Relaxed surfaces of GeSe (P63mc)

Miller indices refer to the conventional cell with roughly a = 3.6 Å, c = 11.4 Å. A slab's termination, or an adsorbate's site, needn't be the most stable one. Unless it was free, the lattice is the bulk crystal's, which may come from another functional.

A (0001) slab (2 Ge and 2 Se atoms), relaxed in r2SCAN with the first 2 atoms held:
4
Lattice="3.6369 0 0 -1.8185 3.1497 0 0 0 21.0895" pbc="T T F"
Ge 0 2.1 8.377
Se 0 2.1 12.712
Se 1.818 1.05 6.954
Ge 1.818 1.05 14.135

A (10-11) slab (10 Ge and 10 Se atoms), relaxed in r2SCAN with the first 8 atoms held:
20
Lattice="3.6369 0 0 1.8185 11.9473 0 0 0 28.5848" pbc="T T F"
Ge 1.818 4.163 12.52
Ge 3.637 9.998 13.026
Se 1.818 8.345 13.663
Se 1.818 2.233 14.169
Ge 3.637 3.333 15.558
Ge 1.818 9.168 16.065
Se 3.637 7.515 16.701
Se 3.637 1.402 17.208
Ge 1.818 1.043 6.968
Se 1.818 3.455 7.898
Se 1.818 11.666 8.053
Ge 3.637 4.551 9.212
Se 3.637 9.573 10.529
Ge 1.818 11.374 10.586
Se 3.637 2.975 11.2
Se 1.818 4.758 17.884
Ge 1.818 2.301 18.774
Ge 3.637 6.204 18.899
Se 3.637 10.216 19.49
Ge 1.818 11.726 20.004
